Relaxed point defects in SrWO4 (I41/a)

Each is one defect in a periodic cell, named by the atoms that it adds and removes. Nearby atoms may have rearranged, and its site needn't be the most stable one. Unless it was free, the lattice is the bulk crystal's, which may come from another functional.

Sr in place of one W atom (O112Sr29W27, charge -4), relaxed in r2SCAN:
168
Lattice="0 -5.4313 -11.9297 -2.7156 13.5782 -5.9648 13.5782 -2.7156 5.9648" pbc="T T T"
W -0.055 6.845 -16.406
O -0.697 8.205 -15.452
O 0.672 5.533 -15.424
O 3.418 5.514 -14.474
O -2.026 5.713 -14.157
W 2.673 1.4 -13.427
Sr -0.121 4.169 -13.394
W 2.697 6.785 -13.442
O 6.82 6.055 -12.455
O 4.021 7.519 -12.484
O 1.426 0.592 -12.424
O 3.954 2.156 -12.428
O 1.423 6.02 -12.444
O -1.398 7.675 -12.285
O 4.059 -0.584 -11.458
O 3.958 4.856 -11.469
O 1.474 8.719 -11.455
O 1.491 -2.103 -11.444
O 1.416 3.276 -11.418
O 6.789 3.407 -11.428
O 9.374 4.913 -11.449
O -1.359 4.778 -11.309
Sr 5.564 1.35 -10.562
W 2.77 -1.329 -10.456
W 2.717 4.046 -10.46
W 8.132 4.08 -10.456
Sr 0.009 -4.073 -10.388
Sr 10.868 1.445 -10.408
Sr 0.045 6.805 -10.351
Sr 5.441 6.76 -10.448
Sr -0.007 1.27 -10.334
O 3.563 -2.589 -9.458
O 7.43 -0.1 -9.476
O 2.045 -0.007 -9.501
O 8.839 2.745 -9.501
O 3.53 2.78 -9.489
O 3.611 8.211 -9.479
O 8.938 -2.675 -9.446
O 1.964 5.31 -9.442
O 7.346 5.324 -9.431
O -1.366 8.218 -8.935
O 1.123 8.31 -8.553
O -0.897 10.82 -8.566
O 4.669 -5.498 -8.462
O 6.246 -2.65 -8.5
O 0.827 -2.545 -8.529
O 4.739 -0.04 -8.496
O 6.187 2.729 -8.461
O 4.651 5.333 -8.492
O 10.062 5.286 -8.511
O 11.643 -2.658 -8.428
O 10.116 -0.103 -8.421
O 0.798 2.774 -8.43
O -0.736 5.286 -8.392
O 6.21 8.208 -8.437
W -0.206 9.333 -7.744
Sr 8.129 -4.096 -7.468
W 5.479 -1.35 -7.525
Sr 2.742 1.373 -7.461
W 5.424 4.044 -7.511
Sr 2.745 6.804 -7.473
W 5.416 9.489 -7.472
W 10.849 -6.749 -7.426
Sr 2.679 -4.018 -7.443
W 10.872 -1.386 -7.428
Sr 8.193 1.339 -7.449
W 0.042 4.033 -7.401
Sr 8.187 6.737 -7.434
W 0.176 -1.537 -7.16
W 10.693 4.266 -7.14
O 1.062 10.207 -6.692
O 9.592 -2.191 -6.466
O 4.196 -2.081 -6.535
O 6.758 -0.625 -6.5
O 4.149 3.316 -6.484
O 6.691 4.791 -6.514
O 1.328 4.862 -6.465
O 4.112 8.758 -6.492
O 12.141 -5.977 -6.443
O 12.162 -0.639 -6.437
O 1.21 -0.213 -6.362
O -1.214 8.705 -6.36
O 9.658 2.945 -6.336
O 1.274 -2.704 -5.953
O 9.585 5.434 -5.934
O 9.583 -4.854 -5.485
O 6.692 -3.358 -5.471
O 4.182 0.613 -5.462
O 6.721 2.079 -5.455
O 1.285 2.285 -5.463
O 4.185 6.068 -5.462
O 6.661 7.586 -5.479
O 12.174 -3.341 -5.419
O 9.612 0.42 -5.437
O -1.258 5.96 -5.443
O 1.313 7.501 -5.424
O -1.419 11.579 -5.388
Sr 2.687 -1.299 -4.554
Sr 2.561 9.533 -4.575
W 10.873 -4.13 -4.468
Sr 8.136 -1.405 -4.466
W 10.853 1.306 -4.475
W 0.032 1.377 -4.53
Sr 8.184 4.015 -4.538
Sr 2.76 4.128 -4.473
W -0.015 6.798 -4.461
Sr 10.865 6.796 -4.462
W 5.429 -4.108 -4.44
W 5.446 1.351 -4.438
W 5.419 6.845 -4.421
Sr 8.085 9.484 -4.407
O 4.686 -2.718 -3.59
O 6.156 5.452 -3.566
O 11.581 -5.461 -3.527
O 10.108 -2.854 -3.467
O 6.204 0.046 -3.471
O 11.62 0.034 -3.465
O 0.786 0.141 -3.478
O 4.687 2.659 -3.473
O 0.757 5.532 -3.451
O -0.791 8.074 -3.468
O 4.478 8.102 -3.527
O 6.14 10.971 -3.505
O 10.093 2.552 -3.436
O 9.489 8.079 -2.99
O 9.026 5.48 -2.59
O 6.994 7.991 -2.604
O 7.361 -2.812 -2.504
O 8.923 0.003 -2.456
O 3.499 0.128 -2.503
O 7.384 2.564 -2.489
O 1.987 2.703 -2.475
O 3.47 5.558 -2.476
O 1.871 8.111 -2.458
O 12.888 -2.988 -2.26
W 8.33 6.974 -1.79
Sr 5.308 -1.461 -1.521
Sr 10.957 -1.479 -1.481
W 8.159 1.298 -1.486
W 2.743 1.404 -1.5
Sr 0.022 4.066 -1.485
Sr 10.903 4.103 -1.48
Sr 5.559 4.172 -1.515
Sr 5.369 9.501 -1.543
Sr 10.81 9.493 -1.503
O 7.062 6.107 -0.727
O 9.377 -3.292 -0.498
O 6.868 0.54 -0.499
O 12.321 0.538 -0.469
O 1.46 0.646 -0.511
O 9.421 2.087 -0.486
O 4.038 2.152 -0.513
O 12.262 -4.943 -0.384
O 9.342 7.617 -0.42
O 6.801 -2.135 0.472
O 3.974 -0.619 0.468
O 9.41 -0.608 0.469
O 6.925 3.31 0.464
O 12.225 -2.096 0.592
O 9.546 4.797 0.567
W 8.101 -1.358 1.434
Sr 10.88 1.321 1.483
Sr 5.426 1.355 1.458
W 8.211 4.05 1.475
O 7.367 -0.065 2.433
O 12.855 -0.085 2.475
O 11.594 -2.581 3.503
O 10.097 -0.043 3.49

One interstitial O atom (O113Sr28W28, charge -2), relaxed in r2SCAN:
169
Lattice="0 -5.4313 -11.9297 -2.7156 13.5782 -5.9648 13.5782 -2.7156 5.9648" pbc="T T T"
O -0.794 8.038 -15.456
O 0.795 5.507 -15.41
O -1.981 5.533 -14.412
O 3.478 5.521 -14.399
Sr -0.021 -1.385 -13.414
Sr -0.028 4.071 -13.449
W 2.658 6.783 -13.425
O 6.255 6.338 -12.862
O 1.357 6.012 -12.461
O 1.453 0.592 -12.43
O 4.01 2.121 -12.449
O -1.463 7.565 -12.428
O 3.828 7.608 -12.366
O 1.415 3.312 -11.454
O 6.951 3.43 -11.473
O 3.949 4.837 -11.456
O 1.485 -2.135 -11.441
O 4.02 -0.592 -11.423
O -1.45 4.852 -11.433
O 1.38 8.738 -11.429
O -1.44 10.264 -11.434
O 8.007 6.037 -11.163
O 9.871 4.358 -11.113
Sr 5.508 1.403 -10.451
Sr 10.737 1.537 -10.462
W 2.691 4.07 -10.45
Sr 5.571 6.659 -10.486
W 2.742 -1.368 -10.434
Sr 0.025 1.366 -10.448
W 8.175 4.202 -10.393
Sr -0.015 6.792 -10.441
O 3.514 -2.662 -9.458
O 8.932 -2.69 -9.455
O 3.462 2.755 -9.513
O 1.9 5.342 -9.458
O -1.966 8.226 -9.45
O 3.476 8.216 -9.468
O 1.952 -0.096 -9.445
O 7.366 -0.147 -9.441
O 8.717 2.723 -9.432
O 7.202 4.994 -9.007
O 4.623 -5.524 -8.483
O 0.775 -2.648 -8.461
O 11.666 -2.593 -8.478
O 4.674 -0.142 -8.494
O 10.085 -0.073 -8.467
O 0.787 2.798 -8.458
O 4.585 5.322 -8.495
O 6.194 8.193 -8.468
O -0.759 10.772 -8.452
O 6.231 -2.698 -8.446
O -0.788 5.346 -8.447
O 10.038 5.366 -8.399
O 0.74 8.213 -8.436
O 6.071 2.6 -8.318
Sr 8.208 -4.226 -7.453
Sr 2.692 -4.089 -7.493
W 0.002 -1.365 -7.478
W 5.445 -1.406 -7.486
W 10.864 -1.344 -7.478
Sr 8.126 1.344 -7.475
Sr 2.79 1.371 -7.489
W 0.007 4.072 -7.469
W 5.484 4.097 -7.518
Sr 2.726 6.78 -7.483
W 5.44 9.487 -7.492
W 10.826 4.08 -7.439
Sr 8.106 6.771 -7.448
W -0.005 9.5 -7.439
W 10.74 -6.776 -7.121
O 4.148 -2.147 -6.496
O 9.59 -2.144 -6.505
O 1.278 -0.6 -6.477
O 6.698 -0.612 -6.482
O 12.129 -0.558 -6.477
O 4.17 3.402 -6.505
O 1.281 4.842 -6.476
O -1.29 8.731 -6.455
O 4.158 8.739 -6.489
O 1.323 10.249 -6.492
O 12.206 -5.868 -6.406
O 9.572 3.283 -6.44
O 6.639 4.861 -6.364
O 9.651 -4.87 -5.47
O 6.718 -3.317 -5.5
O 12.185 -3.222 -5.45
O 4.164 0.588 -5.478
O 9.582 0.569 -5.463
O 1.358 2.095 -5.51
O -1.282 5.995 -5.47
O 9.573 6.01 -5.469
O 1.259 7.562 -5.479
O 6.708 7.589 -5.459
O -1.134 11.391 -5.543
O 6.74 2.091 -5.426
O 4.12 6.073 -5.437
Sr 13.449 -6.87 -4.526
W 5.435 -4.104 -4.521
W 10.927 -4.068 -4.494
Sr 2.717 -1.38 -4.49
Sr 8.15 -1.389 -4.514
W 5.439 1.337 -4.467
W 10.858 1.349 -4.48
W 0.047 1.365 -4.524
Sr 8.121 4.046 -4.482
Sr 2.728 4.087 -4.495
W -0.024 6.804 -4.482
W 5.436 6.797 -4.47
W 10.852 6.785 -4.485
Sr 2.725 9.491 -4.48
Sr 8.162 9.539 -4.45
W 0.046 12.216 -4.491
O -0.662 2.678 -3.562
O 6.157 10.839 -3.646
O 4.682 -2.817 -3.527
O 10.102 -2.807 -3.529
O 6.201 0.046 -3.485
O 0.737 0.077 -3.488
O 11.643 0.076 -3.493
O 4.672 2.627 -3.488
O 10.084 2.616 -3.478
O 0.774 5.543 -3.488
O 6.191 5.512 -3.467
O -0.794 8.099 -3.513
O 4.655 8.064 -3.48
O 10.086 8.069 -3.499
O 11.682 -5.265 -3.402
O 7.359 8.033 -2.555
O 7.393 -2.809 -2.519
O 12.826 -2.763 -2.471
O 3.49 0.068 -2.507
O 8.924 0.06 -2.496
O 1.974 2.632 -2.493
O 7.378 2.612 -2.473
O 8.882 5.432 -2.53
O 3.484 5.497 -2.48
O 1.945 8.074 -2.482
W 8.125 6.746 -1.572
Sr 5.429 -1.386 -1.524
Sr 10.874 -1.37 -1.514
W 8.165 1.336 -1.492
W 2.736 1.351 -1.504
Sr 5.431 4.067 -1.486
Sr 10.859 4.076 -1.472
W 2.723 6.791 -1.5
Sr 5.459 9.546 -1.524
Sr 10.837 9.51 -1.445
O 9.461 7.462 -0.65
O 9.446 -3.315 -0.553
O 12.315 -4.833 -0.493
O 1.463 0.578 -0.515
O 6.892 0.556 -0.502
O 12.325 0.564 -0.509
O 4.029 2.107 -0.519
O 9.445 2.103 -0.503
O 6.871 6.02 -0.515
O 6.832 -2.131 0.437
O 12.285 -2.108 0.515
O 4.052 -0.585 0.501
O 9.439 -0.608 0.471
O 6.894 3.27 0.482
O 9.432 4.83 0.518
W 8.136 -1.395 1.422
Sr 5.46 1.337 1.489
Sr 10.882 1.294 1.545
W 8.165 4.03 1.495
O 7.411 -0.134 2.471
O 10.302 -0.015 3.626
O 11.457 -2.676 3.841
